Relaxed surfaces of NaMnSe2O8 (C2/m)

Miller indices refer to the conventional cell with roughly a = 8.2 Å, b = 5.6 Å, c = 7.4 Å, beta = 92.7°. A slab's termination, or an adsorbate's site, needn't be the most stable one. Unless it was free, the lattice is the bulk crystal's, which may come from another functional.

A (11-1) slab (6 Mn, 6 Na, 48 O and 12 Se atoms), relaxed in r2SCAN:
72
Lattice="8.4202 0 0 -1.4784 9.5893 0 0 0 26.6911" pbc="T T F"
O 5.017 0.284 7.176
O 4.214 4.855 7.222
Na 2.268 3.677 7.935
O 5.647 8.964 8.531
O 2.016 1.484 8.639
O 6.421 4.14 8.56
Se 5.559 0.051 8.654
Se 4.883 4.82 8.683
O 1.502 5.984 8.651
O 5.07 6.4 9.278
O 5.778 1.603 9.387
Mn 6.522 7.644 9.518
Mn 7.226 2.783 9.613
O 0.418 3.847 9.715
O 3.946 4.024 9.748
O -0.304 8.708 9.656
O 3.185 8.829 9.723
Se 1.342 0.765 9.909
Se 0.645 5.513 9.925
O -0.884 6.137 10.095
O 8.21 1.293 10.229
Na 3.555 7.006 11.201
O 2.194 0.975 11.302
Na 4.336 2.13 11.258
O 1.419 5.751 11.357
O 5.777 8.134 11.438
O 6.491 3.374 11.491
O 4.824 0.188 12.625
O 0.425 2.881 12.594
O 4.061 5.042 12.599
O -0.314 7.658 12.6
Se 7.306 3.457 12.921
Se 6.566 8.261 12.878
O 8.273 0.291 13.25
Mn 1.446 1.482 13.321
O 7.517 5.074 13.315
O 3.04 2.684 13.367
Mn 0.692 6.273 13.365
O 2.286 7.465 13.438
Se 3.251 4.299 13.767
Se 2.515 9.084 13.811
O 2.455 0.099 14.089
O 6.499 2.719 14.094
O 1.711 4.874 14.093
O 5.737 7.569 14.065
O 4.063 4.377 15.2
O 0.72 2.005 15.329
O 3.304 9.209 15.252
Na 6.221 5.62 15.427
O -0.059 6.779 15.388
Na 7.004 0.751 15.489
O 2.346 6.461 16.459
O 3.022 1.619 16.595
Se 1.492 2.241 16.762
Se 0.794 6.989 16.78
O 6.611 3.731 16.944
O 1.718 3.907 16.977
O 5.892 8.518 16.967
O 0.962 8.636 17.032
Mn 3.33 4.971 17.076
Mn 4.035 0.111 17.171
O 4.779 6.153 17.299
O 5.487 1.355 17.413
O 0.632 1.768 18.033
Se 5.674 2.934 18.008
Se 4.996 7.704 18.034
O 4.136 3.616 18.131
O 0.12 6.272 18.051
O 3.43 8.38 18.157
Na -0.13 4.077 18.753
O 6.342 2.899 19.469
O 5.538 7.47 19.512

A (112) slab (6 Mn, 6 Na, 48 O and 12 Se atoms), relaxed in r2SCAN:
72
Lattice="4.8513 0 0 -1.0309 11.7932 0 0 0 32.4027" pbc="T T F"
O 0.681 9.681 7.722
O 1.823 0.729 7.808
Se 1.311 11.012 8.38
O 2.915 10.941 8.528
O 0.752 3.101 8.935
O 1.272 5.761 8.893
Na 3.835 8.898 9.105
Mn 1.197 1.341 9.542
Se 0.739 4.548 9.777
O 0.554 11.266 9.899
O 3.125 1.833 10.209
O 4.018 4.802 10.264
O 1.576 4.209 11.196
O 0.583 1.448 11.347
O 3.44 9.337 11.396
O 2.383 6.892 11.619
Se 3.785 1.606 11.698
Mn 3.106 4.93 11.986
Na 0.2 11.018 12.211
Se 2.632 8.325 12.377
O 3.35 0.268 12.487
O 3.632 2.942 12.649
O -0.189 5.654 12.8
O 1.184 8.951 12.852
O 2.183 4.912 13.792
O 3.458 7.964 13.795
Se 0.64 5.354 14.209
O -0.597 10.495 14.425
O 1.161 1.268 14.512
Mn 0.08 8.652 14.712
Na 2.976 2.758 14.961
O 0.744 6.8 15.033
O 0.019 4.256 15.209
Se 0.466 0.093 15.362
O 1.587 9.298 15.628
O 3.786 0.502 15.793
O 3.883 8.421 16.61
O 0.2 11.418 16.775
Se 2.352 8.831 17.041
O 2.799 4.668 17.194
O 2.074 2.124 17.369
Na -0.158 6.165 17.442
Mn 2.738 0.271 17.69
O 1.657 7.656 17.891
O 2.384 10.222 17.977
Se 2.178 3.57 18.193
O 4.212 0.959 18.607
O 0.635 4.011 18.611
O 3.007 3.269 19.602
O 0.603 11.766 19.55
O 4.038 5.981 19.754
O -0.532 8.655 19.916
Se 0.186 0.598 20.025
Na 1.588 9.698 20.191
Mn -0.288 3.993 20.416
Se 3.884 7.317 20.705
O 0.434 2.031 20.783
O 3.199 11.38 21.007
O 2.235 7.475 21.056
O 1.242 4.714 21.207
O 3.651 4.121 22.139
O -0.307 7.09 22.194
O 1.233 9.45 22.503
Se 2.079 4.375 22.626
Mn 1.62 7.582 22.861
Na 3.836 0.027 23.298
O 1.546 3.162 23.51
O 2.065 5.821 23.468
O 3.725 9.777 23.875
Se 0.477 9.705 24.022
O 0.995 8.195 24.595
O 1.108 11.036 24.681

A (11-2) slab (4 Mn, 4 Na, 32 O and 8 Se atoms), relaxed in r2SCAN:
48
Lattice="4.8513 0 0 -1.8671 11.3376 0 0 0 26.6758" pbc="T T F"
O -0.382 3.113 7.303
O -0.897 9.15 8.003
O 2.974 6.686 8.436
O 2.342 4.036 8.723
Se 3.947 3.516 8.753
Mn 1.514 5.702 9.143
Se -1.003 7.97 9.093
Na 3.008 11.024 9.198
O 0.549 7.362 9.428
O -0.106 4.803 9.481
O 4.008 2.257 9.83
O 0.858 10.876 10.134
O 3.227 8.513 10.491
O 2.119 5.678 11.174
O 0.651 0.466 11.474
O 1.282 3.176 11.477
Se 0.371 11.288 11.618
Na 1.308 7.896 11.784
Mn -0.266 2.201 11.888
Se 2.094 4.426 12.244
O 3.053 1.213 12.349
O 3.661 3.865 12.458
O 0.461 10.027 12.662
O -0.634 7.213 13.011
O 1.505 4.887 13.663
O 0.409 2.073 14.012
O 2.062 8.235 14.214
O 2.668 10.888 14.325
Se -1.224 7.673 14.429
Mn 1.137 9.899 14.786
Na -0.438 4.204 14.89
Se 0.499 0.812 15.057
O 2.086 0.296 15.2
O -0.412 8.924 15.196
O 3.602 6.422 15.499
O 2.496 3.584 16.183
O 0.012 1.224 16.541
O 1.715 9.843 16.843
O 0.323 4.739 17.243
O 0.977 7.297 17.193
Na 2.713 1.077 17.477
Mn -0.642 6.398 17.53
Se 1.874 4.13 17.58
Se 1.776 8.584 17.921
O 3.381 8.064 17.951
O 2.749 5.414 18.236
O 1.766 2.95 18.672
O 1.254 8.987 19.37

A (101) slab (8 Mn, 8 Na, 64 O and 16 Se atoms), relaxed in r2SCAN:
96
Lattice="11.057 0 0 -5.5285 11.0955 0 0 0 24.8733" pbc="T T F"
O 0.042 9.781 6.915
O 5.571 9.781 6.915
O 1.344 1.534 7.591
O 6.873 1.533 7.591
O 4.158 1.567 7.582
O 9.687 1.567 7.582
O 0.01 3.86 7.627
O 5.539 3.86 7.627
Se -0.003 2.348 8.154
Se 5.525 2.348 8.154
Mn 2.778 0.537 8.488
Mn 8.306 0.537 8.488
Se 0.04 9.685 8.51
Se 5.569 9.685 8.51
Na 0.03 5.968 8.776
Na 5.558 5.968 8.775
O 0.038 8.226 9.209
O 5.567 8.226 9.209
O -4.073 10.41 9.178
O -1.364 10.435 9.172
O 1.455 10.41 9.178
O 4.164 10.435 9.171
O -0.023 2.165 9.817
O 5.505 2.165 9.817
O -2.57 6.871 9.939
O 2.959 6.871 9.939
O 2.725 1.794 10.066
O 8.254 1.795 10.066
O 1.512 4.624 10.139
O 7.04 4.625 10.139
O -1.312 4.565 10.226
O 4.217 4.565 10.227
Se -2.686 5.432 10.658
Se 2.842 5.432 10.658
Na -2.584 9.107 10.927
Na 2.945 9.107 10.927
Mn -0.04 3.436 11.231
Mn 5.489 3.436 11.231
Se 2.666 1.593 11.695
Se 8.195 1.593 11.695
O 2.699 0.066 12.195
O 8.228 0.066 12.195
O 1.233 2.34 12.23
O 6.762 2.34 12.23
O 3.926 2.445 12.348
O 9.454 2.445 12.348
O 2.772 5.439 12.32
O 8.3 5.439 12.32
O -1.161 7.794 12.525
O 4.367 7.794 12.526
O -0.008 4.799 12.554
O 5.521 4.799 12.554
O 1.531 7.899 12.643
O 7.06 7.899 12.643
O 0.065 10.173 12.678
O 5.593 10.173 12.679
Se 0.098 8.645 13.178
Se 5.627 8.645 13.179
Mn -2.724 6.803 13.642
Mn 2.804 6.803 13.642
Na -0.18 1.132 13.946
Na 5.349 1.132 13.946
Se -0.078 4.806 14.216
Se 5.451 4.806 14.216
O -1.453 5.673 14.647
O 4.076 5.673 14.647
O 1.252 5.614 14.734
O 6.781 5.614 14.734
O 0.039 8.444 14.807
O 5.568 8.444 14.807
O -0.195 3.368 14.934
O 5.334 3.367 14.934
O -2.741 8.074 15.056
O 2.788 8.074 15.056
O 2.726 2.013 15.664
O 8.254 2.013 15.664
O -4.219 10.924 15.696
O -1.4 10.899 15.702
O 1.309 10.924 15.696
O 4.128 10.899 15.702
Na 2.735 4.27 16.098
Na 8.263 4.27 16.098
Se 2.724 0.553 16.364
Se 8.253 0.553 16.364
Mn -0.014 9.701 16.386
Mn 5.515 9.701 16.386
Se -2.761 7.891 16.719
Se 2.767 7.891 16.719
O -2.774 6.378 17.247
O 2.754 6.378 17.247
O -4.108 8.705 17.283
O -1.393 8.672 17.292
O 1.42 8.705 17.283
O 4.135 8.672 17.292
O 2.722 0.458 17.958
O 8.25 0.458 17.958

A (100) slab (6 Mn, 6 Na, 48 O and 12 Se atoms), relaxed in r2SCAN:
72
Lattice="7.1708 0 0 0 11.057 0 0 0 26.9959" pbc="T T F"
O 3.725 5.433 7.063
O 3.725 10.961 7.063
O 6.364 0.036 8.048
O 6.364 5.564 8.048
Se 4.772 5.433 8.266
Se 4.772 10.961 8.267
O 4.609 3.969 9.179
O 4.609 9.497 9.179
O 4.48 1.273 9.298
O 4.48 6.801 9.298
O 1.764 1.337 9.542
Na 6.659 2.333 9.544
Mn 3.211 2.682 9.479
O 1.854 4.109 9.495
O 1.764 6.866 9.542
Na 6.659 7.861 9.544
Mn 3.211 8.211 9.479
O 1.854 9.638 9.495
Se 1.656 5.46 10.479
Se 1.656 10.988 10.479
O 0.183 5.434 11.11
O 0.183 10.962 11.11
O 3.361 2.732 11.493
O 2.925 5.499 11.542
O 3.361 8.26 11.493
O 2.925 11.028 11.542
O 6.106 2.552 11.808
O 6.106 8.081 11.808
Se 4.655 2.678 12.498
Se 4.655 8.206 12.498
O 4.466 1.266 13.431
O 4.466 6.795 13.431
Mn 3.02 0 13.498
Na 6.605 0 13.498
O 1.451 1.523 13.523
O 4.588 4.005 13.472
Mn 3.02 5.529 13.498
Na 6.605 5.529 13.498
O 1.451 7.052 13.523
O 4.588 9.534 13.473
O 1.574 4.262 13.565
O 1.574 9.791 13.565
Se 1.384 2.851 14.498
Se 1.384 8.379 14.498
O 7.104 2.976 15.188
O 7.104 8.505 15.188
O 3.114 0.029 15.454
O 2.678 2.797 15.502
O 3.114 5.558 15.454
O 2.678 8.325 15.502
O 5.857 0.095 15.886
O 5.857 5.623 15.886
Se 4.383 0.069 16.517
Se 4.383 5.597 16.517
O 4.185 1.419 17.501
Mn 2.828 2.846 17.517
Na 6.551 3.196 17.452
O 4.276 4.191 17.454
O 4.185 6.948 17.501
Mn 2.828 8.375 17.517
Na 6.551 8.724 17.452
O 4.276 9.72 17.454
O 1.559 4.256 17.698
O 1.559 9.784 17.698
O 1.431 1.56 17.816
O 1.431 7.089 17.817
Se 1.268 0.096 18.729
Se 1.268 5.624 18.729
O 6.847 5.493 18.948
O 6.846 11.021 18.948
O 2.314 0.096 19.933
O 2.315 5.624 19.933

A (001) slab (4 Mn, 4 Na, 32 O and 8 Se atoms), relaxed in r2SCAN:
48
Lattice="4.8513 0 0 -1.449 9.0865 0 0 0 29.1255" pbc="T T F"
Na 1.817 4.438 7.734
O 1.756 6.924 7.85
O -0.046 3.082 7.962
Se 1.03 6.987 9.29
O -0.454 7.656 9.29
O 4.175 0.9 9.432
Se 4.162 2.562 9.355
O 2.605 3.089 9.44
O 0.852 5.356 9.704
O 1.85 7.676 10.568
O 0.044 3.085 10.759
Mn 3.355 8.771 10.833
Mn 1.544 4.194 11.076
O 1.443 0.781 11.171
O 3.082 5.284 11.268
O -0.911 7.596 12.303
O 3.721 0.799 12.475
O 2.148 3.007 12.484
Se 2.172 1.325 12.578
O 0.525 5.335 12.599
Se 3.853 5.947 12.591
O 1.495 0.907 13.974
O 3.138 5.724 14.012
Na 2.965 8.705 14.484
Na 1.305 4.343 14.647
O 1.123 7.337 15.116
O 4.219 3.062 15.155
Se 0.413 7.105 16.538
O -1.113 7.711 16.535
O 3.573 0.958 16.644
Se 3.546 2.64 16.552
O 1.995 3.163 16.658
O 0.334 5.454 16.822
O 1.184 7.769 17.862
O 4.275 3.186 17.958
Mn 2.723 8.858 18.054
Mn 0.915 4.281 18.296
O 0.821 0.88 18.372
O 2.421 5.375 18.561
O 3.412 7.696 19.429
O 3.112 0.878 19.688
O 1.541 3.065 19.699
Se 1.556 1.404 19.775
O -0.125 5.4 19.835
Se 3.24 6.065 19.84
O 0.914 0.882 21.169
O 2.517 6.122 21.281
Na 2.45 8.614 21.396

A (201) slab (8 Mn, 8 Na, 64 O and 16 Se atoms), relaxed in r2SCAN:
96
Lattice="8.8889 0 0 -3.4385 10.5088 0 0 0 28.3216" pbc="T T F"
O 3.682 4.06 7.142
O 2.013 9.368 7.158
Na -3.396 10.411 8.137
O 1.446 1.848 8.413
O 0.588 4.433 8.38
O -0.354 7.122 8.39
O -1.052 9.763 8.403
Se 4.013 4.221 8.696
Se 2.262 9.421 8.737
O 7.84 2.35 8.986
Mn 1.252 6.171 9.022
O 6.03 7.971 8.967
Mn 3.082 0.986 9.059
Se 0.42 2.974 9.17
O 5.45 4.7 9.239
Se -1.291 8.262 9.166
O 3.743 9.786 9.281
O 2.944 5.383 9.41
O 4.746 0.129 9.473
O 3.831 2.682 9.484
O 2.004 7.903 9.473
Na 5.961 2.167 10.723
O 0.955 3.159 10.723
Na 4.26 7.298 10.676
O -0.76 8.407 10.725
O 2.233 0.661 10.847
O 0.479 5.902 10.844
O 7.275 3.994 11.775
O 5.557 9.256 11.771
O 8.096 1.303 11.885
O 6.38 6.563 11.881
Se 1.141 6.085 12.339
Se 2.866 0.835 12.358
O 4.398 1.328 12.409
O 2.676 6.57 12.378
Mn 0.153 2.927 12.482
O 4.743 4.515 12.451
Mn -1.565 8.184 12.483
O 3.019 9.762 12.467
Se 6.261 5.022 12.56
Se 4.537 10.271 12.567
O 1.061 4.555 13.068
O -0.656 9.809 13.074
O 1.894 1.871 13.189
O 0.184 7.129 13.181
Na 3.14 3.951 14.149
O 6.884 5.169 14.107
O 5.168 10.419 14.111
O -0.606 2.704 14.196
O -2.322 7.954 14.199
Na 1.421 9.181 14.157
O 6.107 0.748 15.12
O 4.38 5.999 15.128
O 5.214 3.318 15.236
O 3.497 8.572 15.242
Se 0.025 2.853 15.74
Se -1.699 8.101 15.746
O 1.543 3.363 15.841
Mn 6.127 4.941 15.825
Mn 4.409 10.198 15.826
O 3.603 1.287 15.9
O 1.887 6.553 15.932
O -0.181 8.61 15.856
Se 5.134 1.782 15.951
Se 3.42 7.041 15.97
O -0.093 1.312 16.422
O -1.816 6.56 16.425
O -0.996 3.867 16.536
O -2.714 9.129 16.532
O 5.768 1.958 17.462
O 4.082 7.225 17.465
Na 2.041 0.443 17.588
O 5.322 4.72 17.584
Na 0.304 5.821 17.633
O 3.607 9.968 17.585
O 3.254 2.485 18.837
O 2.561 5.222 18.834
O 0.734 10.443 18.824
O 1.617 7.74 18.899
O 0.819 3.342 19.023
Se 5.853 4.864 19.142
O -0.888 8.428 19.067
Se 4.143 10.152 19.138
Mn 4.919 1.631 19.25
O 0.162 0.265 19.323
O -1.467 5.154 19.342
Mn 3.31 6.955 19.287
Se 2.3 3.704 19.57
Se 0.549 8.904 19.612
O 6.556 0.772 19.896
O 5.612 3.364 19.906
O 4.917 6.006 19.918
O 3.972 8.694 19.929
Na 7.959 2.718 20.172
O 2.544 3.756 21.151
O 0.879 9.065 21.167

A (111) slab (6 Mn, 6 Na, 48 O and 12 Se atoms), relaxed in r2SCAN with the first 26 atoms held:
72
Lattice="8.8889 0 0 2.3132 9.4228 0 0 0 26.1133" pbc="T T F"
Mn 1.287 3.143 11.174
Mn 2.444 7.854 11.174
O 8.415 4.221 11.395
O 9.571 8.933 11.395
O 0.567 1.753 12.199
O 1.724 6.465 12.199
O 5.885 4.186 12.258
O 7.041 8.897 12.258
Se 7.408 4.457 12.69
Se 8.564 9.169 12.69
O 2.17 3.939 12.878
O 3.327 8.65 12.878
Na 4.294 2.62 13.057
Na 5.45 7.332 13.057
O 6.418 1.302 13.235
O 7.574 6.013 13.235
Se 1.18 0.783 13.424
Se 2.337 5.494 13.424
O 2.703 1.054 13.855
O 8.02 3.487 13.915
O 3.859 5.766 13.855
O 9.177 8.198 13.915
O 9.062 1.019 14.718
O 10.219 5.73 14.718
Mn 7.3 2.097 14.939
Mn 8.457 6.809 14.939
O 2.354 5.31 7.521
O 0.86 0.41 7.581
O 2.983 1.831 8.376
O 4.801 7.509 8.366
Mn 4.822 9.358 8.424
O 7.25 0.269 8.558
O 8.721 5.349 8.581
Se 1.432 5.477 8.807
Se 8.737 0.744 8.892
O 4.817 4.958 9.142
O 8.877 2.29 9.411
Na 7.049 4.019 9.396
O 10.532 6.988 9.532
Na 8.343 7.913 9.488
O 6.34 9.408 9.582
Se 3.999 1.697 9.72
O 5.479 2.274 9.735
Se 5.144 6.438 9.663
O 1.986 4.356 9.995
O 3.088 9.264 10.033
O 6.69 6.56 10.13
O 3.106 2.103 11.049
O 4.234 6.941 10.97
O 5.511 3.011 15.144
O 6.639 7.849 15.065
O 3.055 3.393 15.984
O 6.656 0.688 16.081
O 7.758 5.595 16.118
O 4.266 7.679 16.378
Se 5.746 8.256 16.394
O 3.406 0.544 16.531
Se 4.601 3.515 16.45
Na 1.402 2.039 16.625
O 8.102 2.964 16.581
Na 2.696 5.934 16.717
O 9.757 7.662 16.703
O 4.928 4.995 16.971
Se 9.897 9.208 17.222
Se 8.313 4.475 17.306
O 9.913 4.604 17.532
O 0.182 0.26 17.555
Mn 4.923 0.595 17.689
O 4.944 2.444 17.747
O 6.762 8.121 17.737
O 6.572 0.12 18.533
O 7.392 4.643 18.593
